Relaxed surfaces of La3GaO6 (Cmc21)

Miller indices refer to the conventional cell with roughly a = 9.4 Å, b = 11.8 Å, c = 5.7 Å. A slab's termination, or an adsorbate's site, needn't be the most stable one. Unless it was free, the lattice is the bulk crystal's, which may come from another functional.

A (100) slab with F added as an adsorbate (1 F, 4 Ga, 12 La and 24 O atoms, net moment 1 μB), relaxed in r2SCAN with the first 26 atoms held:
41
Lattice="5.6844 0 0 0 11.8288 0 0 0 26.1031" pbc="T T F"
La 2.941 4.207 7.181
La 0.098 7.621 7.181
O 1.553 5.922 7.767
O 4.396 5.907 7.767
O 1.322 3.024 8.021
O 4.164 8.805 8.021
O 3.862 3.111 9.037
O 1.02 8.717 9.037
Ga 2.268 2.287 9.501
La 0.036 4.637 9.498
La 2.878 7.192 9.498
Ga 5.11 9.542 9.501
O 1.949 0.596 9.961
O 4.791 11.232 9.961
O 1.354 3.171 10.9
O 4.106 5.733 10.86
O 1.264 6.096 10.86
O 4.196 8.658 10.9
La 5.499 1.184 11.233
La 2.657 10.645 11.233
La 2.657 4.731 12.37
La 5.499 7.098 12.37
O 1.264 0.182 12.743
O 4.196 2.744 12.703
O 1.354 9.085 12.703
O 4.106 11.647 12.743
O 4.71 5.309 13.644
O 1.971 6.719 13.608
O 4.282 8.666 13.984
La 2.835 1.328 14.102
Ga 5.126 3.617 14.116
Ga 2.512 8.414 14.104
La 5.651 10.546 14.157
O 1.104 2.972 14.506
O 1.383 0.178 15.639
O 4.181 2.884 15.568
O 1.762 9.196 15.59
O 4.264 11.801 15.983
La 0.061 1.719 16.574
La 2.567 10.709 16.964
F 1.237 0.318 18.364

A (100) slab with F added as an adsorbate (1 F, 4 Ga, 12 La and 24 O atoms, net moment 1 μB), relaxed in r2SCAN with the first 26 atoms held:
41
Lattice="5.6844 0 0 0 11.8288 0 0 0 26.1031" pbc="T T F"
La 2.941 4.207 7.181
La 0.098 7.621 7.181
O 1.553 5.922 7.767
O 4.396 5.907 7.767
O 1.322 3.024 8.021
O 4.164 8.805 8.021
O 3.862 3.111 9.037
O 1.02 8.717 9.037
Ga 2.268 2.287 9.501
La 0.036 4.637 9.498
La 2.878 7.192 9.498
Ga 5.11 9.542 9.501
O 1.949 0.596 9.961
O 4.791 11.232 9.961
O 1.354 3.171 10.9
O 4.106 5.733 10.86
O 1.264 6.096 10.86
O 4.196 8.658 10.9
La 5.499 1.184 11.233
La 2.657 10.645 11.233
La 2.657 4.731 12.37
La 5.499 7.098 12.37
O 1.264 0.182 12.743
O 4.196 2.744 12.703
O 1.354 9.085 12.703
O 4.106 11.647 12.743
O 4.878 5.075 13.555
O 1.916 6.492 13.651
Ga 2.43 8.21 14.033
O 4.214 8.55 13.975
La 5.655 10.44 14.099
La 2.81 1.212 14.178
Ga 5.147 3.419 14.235
O 1.072 2.751 14.703
O 4.148 2.739 15.633
O 1.69 9.005 15.554
O 1.369 11.821 15.641
O 4.234 11.643 15.976
La 0.026 1.475 16.646
La 2.55 10.448 16.915
F 1.212 0.02 18.362

A (100) slab with F added as an adsorbate (1 F, 4 Ga, 12 La and 24 O atoms, net moment 1 μB), relaxed in r2SCAN with the first 26 atoms held:
41
Lattice="5.6844 0 0 0 11.8288 0 0 0 26.1031" pbc="T T F"
La 2.941 4.207 7.181
La 0.098 7.621 7.181
O 1.553 5.922 7.767
O 4.396 5.907 7.767
O 1.322 3.024 8.021
O 4.164 8.805 8.021
O 3.862 3.111 9.037
O 1.02 8.717 9.037
Ga 2.268 2.287 9.501
La 0.036 4.637 9.498
La 2.878 7.192 9.498
Ga 5.11 9.542 9.501
O 1.949 0.596 9.961
O 4.791 11.232 9.961
O 1.354 3.171 10.9
O 4.106 5.733 10.86
O 1.264 6.096 10.86
O 4.196 8.658 10.9
La 5.499 1.184 11.233
La 2.657 10.645 11.233
La 2.657 4.731 12.37
La 5.499 7.098 12.37
O 1.264 0.182 12.743
O 4.196 2.744 12.703
O 1.354 9.085 12.703
O 4.106 11.647 12.743
O 4.789 5.139 13.636
O 1.873 6.532 13.681
O 1.414 3.145 14.002
Ga 2.432 8.233 14.023
O 4.215 8.588 14.006
La 2.798 1.291 14.13
Ga 5.333 3.442 14.064
La 5.65 10.446 14.069
O 1.696 9.111 15.517
O 4.52 2.675 15.551
O 4.219 11.564 15.758
O 1.413 0.244 16.152
La 2.719 10.419 16.894
La 5.316 1.289 16.984
F 3.982 0.035 18.543

A (100) slab (4 Ga, 12 La and 24 O atoms), relaxed in r2SCAN with the first 26 atoms held:
40
Lattice="5.6844 0 0 0 11.8288 0 0 0 26.1031" pbc="T T F"
La 2.941 4.207 7.181
La 0.098 7.621 7.181
O 1.553 5.922 7.767
O 4.396 5.907 7.767
O 1.322 3.024 8.021
O 4.164 8.805 8.021
O 3.862 3.111 9.037
O 1.02 8.717 9.037
Ga 2.268 2.287 9.501
La 0.036 4.637 9.498
La 2.878 7.192 9.498
Ga 5.11 9.542 9.501
O 1.949 0.596 9.961
O 4.791 11.232 9.961
O 1.354 3.171 10.9
O 4.106 5.733 10.86
O 1.264 6.096 10.86
O 4.196 8.658 10.9
La 5.499 1.184 11.233
La 2.657 10.645 11.233
La 2.657 4.731 12.37
La 5.499 7.098 12.37
O 1.264 0.182 12.743
O 4.196 2.744 12.703
O 1.354 9.085 12.703
O 4.106 11.647 12.743
O 4.8 5.315 13.638
O 1.958 6.514 13.637
La 2.879 1.278 14.107
Ga 5.113 3.626 14.103
Ga 2.27 8.204 14.103
La 0.035 10.552 14.106
O 1.025 2.805 14.569
O 3.866 9.026 14.568
O 4.167 2.89 15.582
O 1.325 8.939 15.583
O 1.554 0.01 15.836
O 4.396 11.821 15.835
La 0.099 1.707 16.425
La 2.942 10.124 16.425

A (100) slab (4 Ga, 12 La and 24 O atoms), relaxed in HSE06+D4 with the first 26 atoms held:
40
Lattice="5.6844 0 0 0 11.8288 0 0 0 26.1031" pbc="T T F"
La 2.941 4.207 7.181
La 0.098 7.621 7.181
O 1.553 5.922 7.767
O 4.396 5.907 7.767
O 1.322 3.024 8.021
O 4.164 8.805 8.021
O 3.862 3.111 9.037
O 1.02 8.717 9.037
Ga 2.268 2.287 9.501
La 0.036 4.637 9.498
La 2.878 7.192 9.498
Ga 5.11 9.542 9.501
O 1.949 0.596 9.961
O 4.791 11.232 9.961
O 1.354 3.171 10.9
O 4.106 5.733 10.86
O 1.264 6.096 10.86
O 4.196 8.658 10.9
La 5.499 1.184 11.233
La 2.657 10.645 11.233
La 2.657 4.731 12.37
La 5.499 7.098 12.37
O 1.264 0.182 12.743
O 4.196 2.744 12.703
O 1.354 9.085 12.703
O 4.106 11.647 12.743
O 4.785 5.316 13.621
O 1.943 6.512 13.621
La 2.88 1.278 14.078
Ga 5.111 3.63 14.087
Ga 2.269 8.199 14.087
La 0.038 10.55 14.078
O 1.021 2.802 14.542
O 3.863 9.027 14.542
O 4.168 2.878 15.555
O 1.326 8.951 15.555
O 1.563 0.009 15.791
O 4.405 11.819 15.791
La 0.101 1.693 16.366
La 2.943 10.136 16.366

A (100) slab with F added as an adsorbate (1 F, 4 Ga, 12 La and 24 O atoms, net moment 1 μB), relaxed in HSE06+D4 with the first 26 atoms held:
41
Lattice="5.6844 0 0 0 11.8288 0 0 0 26.1031" pbc="T T F"
La 2.941 4.207 7.181
La 0.098 7.621 7.181
O 1.553 5.922 7.767
O 4.396 5.907 7.767
O 1.322 3.024 8.021
O 4.164 8.805 8.021
O 3.862 3.111 9.037
O 1.02 8.717 9.037
Ga 2.268 2.287 9.501
La 0.036 4.637 9.498
La 2.878 7.192 9.498
Ga 5.11 9.542 9.501
O 1.949 0.596 9.961
O 4.791 11.232 9.961
O 1.354 3.171 10.9
O 4.106 5.733 10.86
O 1.264 6.096 10.86
O 4.196 8.658 10.9
La 5.499 1.184 11.233
La 2.657 10.645 11.233
La 2.657 4.731 12.37
La 5.499 7.098 12.37
O 1.264 0.182 12.743
O 4.196 2.744 12.703
O 1.354 9.085 12.703
O 4.106 11.647 12.743
O 1.876 6.505 13.641
O 4.798 5.072 13.68
O 1.434 3.121 13.975
Ga 2.432 8.195 13.988
O 4.219 8.554 13.971
La 5.644 10.419 14.022
La 2.802 1.261 14.108
Ga 5.358 3.331 14.069
O 4.539 2.607 15.549
O 1.696 9.086 15.48
O 4.24 11.508 15.727
O 1.445 0.231 16.138
La 2.722 10.375 16.834
La 5.324 1.198 16.965
F 4.023 11.764 18.518
